Relaxed surfaces of ScAlO3 (P63cm)

Miller indices refer to the conventional cell with roughly a = 5.6 Å, c = 11.3 Å. A slab's termination, or an adsorbate's site, needn't be the most stable one. Unless it was free, the lattice is the bulk crystal's, which may come from another functional.

A (11-20) slab with OH added as an adsorbate (18 Al, 1 H, 55 O and 18 Sc atoms, net moment 1 μB), relaxed in r2SCAN with the first 51 atoms held:
92
Lattice="9.6879 0 0 0 11.3341 0 0 0 22.6452" pbc="T T F"
O 0 1.619 6.175
O 3.322 1.753 6.349
O 6.366 1.753 6.349
O 3.134 9.644 6.297
O 6.554 9.644 6.297
O 0 9.516 6.42
Al 3.227 0.024 6.67
Al 6.461 0.024 6.67
Al 0 11.247 6.659
Sc 1.588 2.483 7.289
Sc 8.1 2.483 7.289
Sc 4.844 3.047 7.289
O 4.844 5.281 7.322
O 1.615 6.038 7.28
O 8.073 6.038 7.28
Sc 1.639 8.367 7.291
Sc 8.048 8.367 7.291
Sc 4.844 8.935 7.336
O 1.609 0.16 7.506
O 8.078 0.16 7.506
O 4.844 11.148 7.518
O 0 3.794 7.885
Al 0 5.702 7.989
Al 3.22 5.673 8.012
Al 6.467 5.673 8.012
O 3.429 7.595 8.061
O 6.259 7.595 8.061
O 3.017 3.767 8.17
O 6.671 3.767 8.17
O 0 7.644 8.343
O 4.844 1.859 9.026
O 1.759 9.515 9.116
O 7.929 9.515 9.116
Al 1.618 0.001 9.35
Al 8.07 0.001 9.35
O 1.468 1.838 9.267
O 8.22 1.838 9.267
Al 4.844 0.02 9.363
O 4.844 9.532 9.379
O 0 5.409 9.918
O 3.227 5.863 9.929
O 6.461 5.863 9.929
Sc 0 3.136 10.045
Sc 3.222 2.663 10.083
Sc 6.466 2.663 10.083
Sc 3.222 8.33 10.062
Sc 6.466 8.33 10.062
Sc 0 8.803 10.1
O 3.227 0.196 10.216
O 6.461 0.196 10.216
O 0 11.076 10.227
O 4.827 3.845 10.771
Al 1.605 5.698 10.808
Al 4.842 5.694 10.809
O 1.779 3.883 10.924
Al 8.054 5.666 10.852
O 1.479 7.516 10.893
O 8.23 7.5 10.892
O 7.971 3.823 11.069
O 4.841 7.545 11.114
O 0.17 1.964 11.941
O 6.681 9.471 11.928
O 3.015 9.449 11.976
Al 3.276 0.014 12.095
Al 6.466 0.012 12.108
Al 9.641 0.041 12.112
O 6.233 1.917 12.053
O 3.269 1.931 12.182
O 9.687 9.48 12.256
O 4.938 5.479 12.604
O 1.435 5.686 12.613
O 7.988 5.853 12.715
O 1.616 0.069 12.824
O 8.06 0.404 12.836
Sc 4.868 3.258 12.8
Sc 4.871 8.734 12.843
O 4.859 10.973 12.818
Sc 8.047 2.691 12.898
Sc 1.638 3.284 12.866
Sc 1.588 8.079 12.871
Sc 8.071 8.159 12.861
Al 9.596 5.636 13.524
Al 6.387 5.703 13.71
O 6.355 7.535 13.748
O 6.588 3.879 13.823
O 9.589 3.903 13.84
O 3.31 7.452 13.779
O 3.212 4.066 13.93
Al 3.719 5.762 13.931
O 9.667 7.339 13.998
O 5.106 5.703 15.146
H 5.123 4.88 15.643

A (11-20) slab with OH added as an adsorbate (18 Al, 1 H, 55 O and 18 Sc atoms, net moment 1 μB), relaxed in r2SCAN with the first 51 atoms held:
92
Lattice="9.6879 0 0 0 11.3341 0 0 0 22.6452" pbc="T T F"
O 0 1.619 6.175
O 3.322 1.753 6.349
O 6.366 1.753 6.349
O 3.134 9.644 6.297
O 6.554 9.644 6.297
O 0 9.516 6.42
Al 3.227 0.024 6.67
Al 6.461 0.024 6.67
Al 0 11.247 6.659
Sc 1.588 2.483 7.289
Sc 8.1 2.483 7.289
Sc 4.844 3.047 7.289
O 4.844 5.281 7.322
O 1.615 6.038 7.28
O 8.073 6.038 7.28
Sc 1.639 8.367 7.291
Sc 8.048 8.367 7.291
Sc 4.844 8.935 7.336
O 1.609 0.16 7.506
O 8.078 0.16 7.506
O 4.844 11.148 7.518
O 0 3.794 7.885
Al 0 5.702 7.989
Al 3.22 5.673 8.012
Al 6.467 5.673 8.012
O 3.429 7.595 8.061
O 6.259 7.595 8.061
O 3.017 3.767 8.17
O 6.671 3.767 8.17
O 0 7.644 8.343
O 4.844 1.859 9.026
O 1.759 9.515 9.116
O 7.929 9.515 9.116
Al 1.618 0.001 9.35
Al 8.07 0.001 9.35
O 1.468 1.838 9.267
O 8.22 1.838 9.267
Al 4.844 0.02 9.363
O 4.844 9.532 9.379
O 0 5.409 9.918
O 3.227 5.863 9.929
O 6.461 5.863 9.929
Sc 0 3.136 10.045
Sc 3.222 2.663 10.083
Sc 6.466 2.663 10.083
Sc 3.222 8.33 10.062
Sc 6.466 8.33 10.062
Sc 0 8.803 10.1
O 3.227 0.196 10.216
O 6.461 0.196 10.216
O 0 11.076 10.227
O 4.835 3.871 10.776
Al 1.615 5.668 10.8
Al 4.855 5.696 10.814
Al 8.055 5.662 10.832
O 1.468 7.503 10.881
O 8.224 7.494 10.892
O 1.762 3.844 11.033
O 7.941 3.835 11.04
O 4.84 7.523 11.122
O 0.031 1.955 11.78
O 6.681 9.466 11.925
O 3.007 9.441 11.967
O 3.422 1.924 12.076
O 6.259 1.938 12.076
Al 3.217 11.322 12.132
Al 6.471 11.331 12.121
Al 0.016 0.014 12.151
O 0.006 9.467 12.257
O 4.876 5.463 12.688
O 1.598 5.813 12.65
O 8.023 5.807 12.693
O 8.083 0.383 12.847
Sc 8.106 2.637 12.822
Sc 4.798 3.25 12.777
Sc 4.859 8.727 12.848
O 4.848 10.961 12.819
O 1.621 0.371 12.878
Sc 1.64 2.702 12.856
Sc 1.585 8.139 12.859
Sc 8.089 8.159 12.852
Al 9.656 5.573 13.5
Al 3.226 5.689 13.486
O 9.683 3.827 13.713
Al 6.445 5.745 13.667
O 6.34 7.536 13.71
O 6.566 3.813 13.806
O 3.315 7.418 13.791
O 3.129 3.966 13.856
O 9.68 7.289 13.957
O 6.637 5.393 15.405
H 6.259 4.65 15.878

A (11-20) slab (18 Al, 54 O and 18 Sc atoms), relaxed in r2SCAN with the first 51 atoms held:
90
Lattice="9.6879 0 0 0 11.3341 0 0 0 22.6452" pbc="T T F"
O 0 1.619 6.175
O 3.322 1.753 6.349
O 6.366 1.753 6.349
O 3.134 9.644 6.297
O 6.554 9.644 6.297
O 0 9.516 6.42
Al 3.227 0.024 6.67
Al 6.461 0.024 6.67
Al 0 11.247 6.659
Sc 1.588 2.483 7.289
Sc 8.1 2.483 7.289
Sc 4.844 3.047 7.289
O 4.844 5.281 7.322
O 1.615 6.038 7.28
O 8.073 6.038 7.28
Sc 1.639 8.367 7.291
Sc 8.048 8.367 7.291
Sc 4.844 8.935 7.336
O 1.609 0.16 7.506
O 8.078 0.16 7.506
O 4.844 11.148 7.518
O 0 3.794 7.885
Al 0 5.702 7.989
Al 3.22 5.673 8.012
Al 6.467 5.673 8.012
O 3.429 7.595 8.061
O 6.259 7.595 8.061
O 3.017 3.767 8.17
O 6.671 3.767 8.17
O 0 7.644 8.343
O 4.844 1.859 9.026
O 1.759 9.515 9.116
O 7.929 9.515 9.116
Al 1.618 0.001 9.35
Al 8.07 0.001 9.35
O 1.468 1.838 9.267
O 8.22 1.838 9.267
Al 4.844 0.02 9.363
O 4.844 9.532 9.379
O 0 5.409 9.918
O 3.227 5.863 9.929
O 6.461 5.863 9.929
Sc 0 3.136 10.045
Sc 3.222 2.663 10.083
Sc 6.466 2.663 10.083
Sc 3.222 8.33 10.062
Sc 6.466 8.33 10.062
Sc 0 8.803 10.1
O 3.227 0.196 10.216
O 6.461 0.196 10.216
O 0 11.076 10.227
O 4.844 3.865 10.767
Al 1.618 5.668 10.796
Al 4.844 5.687 10.783
Al 8.07 5.668 10.796
O 1.468 7.505 10.88
O 8.22 7.506 10.878
O 1.759 3.847 11.028
O 7.929 3.847 11.03
O 4.844 7.527 11.119
O 0.002 1.978 11.803
O 3.018 9.435 11.974
O 6.672 9.435 11.974
Al 3.222 0.007 12.134
Al 6.468 0.007 12.133
O 3.429 1.929 12.085
O 6.261 1.929 12.084
Al 0.001 0.035 12.156
O 0.002 9.461 12.259
O 4.846 5.481 12.628
O 1.612 5.827 12.639
O 8.082 5.828 12.639
Sc 4.846 3.268 12.81
O 4.845 10.948 12.823
O 1.616 0.37 12.867
O 8.074 0.371 12.864
Sc 1.64 2.701 12.855
Sc 8.049 2.7 12.854
Sc 1.589 8.15 12.857
Sc 8.102 8.151 12.857
Sc 4.845 8.715 12.856
Al 0.003 5.581 13.488
Al 3.228 5.693 13.476
Al 6.464 5.692 13.476
O 0.002 3.85 13.727
O 6.556 3.976 13.848
O 3.323 7.422 13.797
O 6.368 7.421 13.795
O 3.137 3.977 13.85
O 0.003 7.288 13.97

A (11-20) slab (18 Al, 54 O and 18 Sc atoms), relaxed in HSE06+D4 with the first 51 atoms held:
90
Lattice="9.6879 0 0 0 11.3341 0 0 0 22.6452" pbc="T T F"
O 0 1.619 6.175
O 3.322 1.753 6.349
O 6.366 1.753 6.349
O 3.134 9.644 6.297
O 6.554 9.644 6.297
O 0 9.516 6.42
Al 3.227 0.024 6.67
Al 6.461 0.024 6.67
Al 0 11.247 6.659
Sc 1.588 2.483 7.289
Sc 8.1 2.483 7.289
Sc 4.844 3.047 7.289
O 4.844 5.281 7.322
O 1.615 6.038 7.28
O 8.073 6.038 7.28
Sc 1.639 8.367 7.291
Sc 8.048 8.367 7.291
Sc 4.844 8.935 7.336
O 1.609 0.16 7.506
O 8.078 0.16 7.506
O 4.844 11.148 7.518
O 0 3.794 7.885
Al 0 5.702 7.989
Al 3.22 5.673 8.012
Al 6.467 5.673 8.012
O 3.429 7.595 8.061
O 6.259 7.595 8.061
O 3.017 3.767 8.17
O 6.671 3.767 8.17
O 0 7.644 8.343
O 4.844 1.859 9.026
O 1.759 9.515 9.116
O 7.929 9.515 9.116
Al 1.618 0.001 9.35
Al 8.07 0.001 9.35
O 1.468 1.838 9.267
O 8.22 1.838 9.267
Al 4.844 0.02 9.363
O 4.844 9.532 9.379
O 0 5.409 9.918
O 3.227 5.863 9.929
O 6.461 5.863 9.929
Sc 0 3.136 10.045
Sc 3.222 2.663 10.083
Sc 6.466 2.663 10.083
Sc 3.222 8.33 10.062
Sc 6.466 8.33 10.062
Sc 0 8.803 10.1
O 3.227 0.196 10.216
O 6.461 0.196 10.216
O 0 11.076 10.227
O 4.844 3.861 10.75
Al 1.617 5.668 10.775
Al 4.844 5.684 10.762
Al 8.07 5.668 10.775
O 1.47 7.507 10.86
O 8.217 7.507 10.86
O 1.757 3.846 11.008
O 7.931 3.846 11.008
O 4.844 7.526 11.096
O 0 1.987 11.79
O 3.02 9.424 11.956
O 6.667 9.424 11.956
Al 0 0.036 12.13
Al 3.22 0.004 12.109
Al 6.467 0.004 12.109
O 3.425 1.936 12.066
O 6.263 1.936 12.066
O 0 9.451 12.235
O 4.844 5.479 12.597
O 1.609 5.826 12.608
O 8.079 5.826 12.608
O 1.615 0.369 12.828
O 8.073 0.369 12.828
Sc 1.64 2.711 12.819
Sc 8.048 2.711 12.819
Sc 4.844 3.271 12.779
Sc 1.587 8.146 12.825
Sc 8.101 8.146 12.825
Sc 4.844 8.708 12.82
O 4.844 10.943 12.788
Al 0 5.58 13.444
Al 3.226 5.691 13.431
Al 6.461 5.691 13.431
O 0 3.854 13.686
O 3.136 3.98 13.804
O 6.552 3.98 13.804
O 3.32 7.416 13.751
O 6.368 7.416 13.751
O 0 7.284 13.922

A (11-20) slab with OH added as an adsorbate (18 Al, 1 H, 55 O and 18 Sc atoms, net moment 1 μB), relaxed in HSE06+D4 with the first 51 atoms held:
92
Lattice="9.6879 0 0 0 11.3341 0 0 0 22.6452" pbc="T T F"
O 0 1.619 6.175
O 3.322 1.753 6.349
O 6.366 1.753 6.349
O 3.134 9.644 6.297
O 6.554 9.644 6.297
O 0 9.516 6.42
Al 3.227 0.024 6.67
Al 6.461 0.024 6.67
Al 0 11.247 6.659
Sc 1.588 2.483 7.289
Sc 8.1 2.483 7.289
Sc 4.844 3.047 7.289
O 4.844 5.281 7.322
O 1.615 6.038 7.28
O 8.073 6.038 7.28
Sc 1.639 8.367 7.291
Sc 8.048 8.367 7.291
Sc 4.844 8.935 7.336
O 1.609 0.16 7.506
O 8.078 0.16 7.506
O 4.844 11.148 7.518
O 0 3.794 7.885
Al 0 5.702 7.989
Al 3.22 5.673 8.012
Al 6.467 5.673 8.012
O 3.429 7.595 8.061
O 6.259 7.595 8.061
O 3.017 3.767 8.17
O 6.671 3.767 8.17
O 0 7.644 8.343
O 4.844 1.859 9.026
O 1.759 9.515 9.116
O 7.929 9.515 9.116
Al 1.618 0.001 9.35
Al 8.07 0.001 9.35
O 1.468 1.838 9.267
O 8.22 1.838 9.267
Al 4.844 0.02 9.363
O 4.844 9.532 9.379
O 0 5.409 9.918
O 3.227 5.863 9.929
O 6.461 5.863 9.929
Sc 0 3.136 10.045
Sc 3.222 2.663 10.083
Sc 6.466 2.663 10.083
Sc 3.222 8.33 10.062
Sc 6.466 8.33 10.062
Sc 0 8.803 10.1
O 3.227 0.196 10.216
O 6.461 0.196 10.216
O 0 11.076 10.227
O 4.827 3.84 10.754
Al 1.606 5.697 10.792
Al 4.842 5.691 10.786
Al 8.055 5.667 10.832
O 1.776 3.88 10.904
O 1.482 7.517 10.878
O 8.228 7.503 10.873
O 7.973 3.821 11.049
O 4.84 7.546 11.091
O 0.172 1.962 11.931
O 6.678 9.464 11.91
O 6.236 1.925 12.035
O 3.016 9.451 11.961
Al 3.288 0.013 12.072
Al 6.468 0.01 12.089
Al 9.628 0.044 12.09
O 3.265 1.931 12.164
O 0.002 9.479 12.234
O 4.937 5.477 12.569
O 1.44 5.683 12.587
O 7.988 5.853 12.684
O 1.617 0.067 12.811
O 8.056 0.406 12.812
Sc 1.637 3.288 12.836
Sc 4.867 3.262 12.77
Sc 1.589 8.084 12.84
Sc 8.072 8.158 12.83
Sc 4.873 8.727 12.809
O 4.864 10.968 12.792
Sc 8.046 2.701 12.867
Al 9.597 5.637 13.48
Al 6.383 5.705 13.667
O 3.308 7.45 13.73
O 6.357 7.532 13.703
O 6.585 3.885 13.781
O 9.589 3.908 13.795
O 3.212 4.068 13.88
Al 3.712 5.763 13.88
O 9.668 7.338 13.949
O 5.095 5.706 15.099
H 5.121 4.885 15.593
